Relaxed surfaces of GeTi3Al6 (Cmmm)

Miller indices refer to the conventional cell with roughly a = 3.9 Å, b = 20.6 Å, c = 3.9 Å. A slab's termination, or an adsorbate's site, needn't be the most stable one. Unless it was free, the lattice is the bulk crystal's, which may come from another functional.

A (010) slab (6 Al, 1 Ge and 3 Ti atoms), relaxed in PBEsol with the first 2 atoms held:
10
Lattice="3.7664 0 0 0 3.822 0 0 0 23.3613" pbc="T T F"
Ti 0 0 11.682
Al 1.883 1.911 11.811
Ge 0 0 7.198
Ti 1.883 1.911 7.387
Al 1.883 0 9.539
Al 0 1.911 9.57
Al 0 1.911 13.782
Ti 1.883 0 13.939
Al 1.883 1.911 15.945
Al 0 0 15.954
